Relaxed surfaces of V4C3 (Cmmm)

Miller indices refer to the conventional cell with roughly a = 5.8 Å, b = 8.3 Å, c = 2.9 Å. A slab's termination, or an adsorbate's site, needn't be the most stable one. Unless it was free, the lattice is the bulk crystal's, which may come from another functional.

A (201) slab (15 C and 20 V atoms), relaxed in r2SCAN:
35
Lattice="5.8072 0 0 -0.0339 5.8071 0 0 0 22.8154" pbc="T T F"
C 3.63 0.72 7.175
C 0.699 3.634 7.175
C 3.61 3.631 7.263
V 2.23 2.243 7.416
V 5.006 2.245 7.433
V 2.216 5.019 7.433
V 4.996 5.026 7.516
V 3.607 3.628 9.33
V 0.728 0.732 9.361
V 3.578 0.758 9.411
C 2.163 2.176 9.38
C 5.06 2.173 9.353
V 0.737 3.582 9.411
C 2.144 5.072 9.353
C 0.698 0.702 11.408
C 3.601 0.702 11.408
V 2.106 2.119 11.368
V 5.091 2.108 11.408
C 0.681 3.605 11.408
V 2.078 5.103 11.408
V 5.062 5.092 11.448
V 3.625 0.646 13.405
V 0.625 3.629 13.405
C 5.006 5.035 13.435
V 0.668 0.672 13.454
C 5.025 2.138 13.462
V 3.562 3.582 13.485
C 2.109 5.037 13.462
V 2.172 2.185 15.299
V 4.953 2.192 15.383
V 2.163 4.966 15.383
V 4.938 4.967 15.399
C 3.573 0.684 15.64
C 0.663 3.577 15.64
C 3.559 3.58 15.553

A (010) slab (12 C and 16 V atoms), relaxed in r2SCAN with the first 14 atoms held:
28
Lattice="2.911 0 0 0 5.7582 0 0 0 29.0376" pbc="T T F"
C 1.456 0 11.398
V 0 1.392 11.398
V 0 4.366 11.398
V 1.456 0 13.394
C 0 1.44 13.457
V 1.456 2.879 13.521
C 0 4.319 13.457
V 0 1.487 15.517
C 1.456 2.879 15.517
V 0 4.271 15.517
V 1.456 2.879 17.512
V 1.456 0 17.639
C 0 1.44 17.576
C 0 4.319 17.576
C 1.456 2.879 7.143
V 0 1.533 7.384
V 0 4.225 7.384
C 0 1.437 9.308
V 1.456 2.879 9.324
C 0 4.321 9.308
V 1.456 0 9.438
C 1.456 0 19.624
V 0 1.409 19.621
V 0 4.349 19.621
V 1.456 0 21.58
V 1.456 2.879 21.576
C 0 1.449 21.746
C 0 4.31 21.746
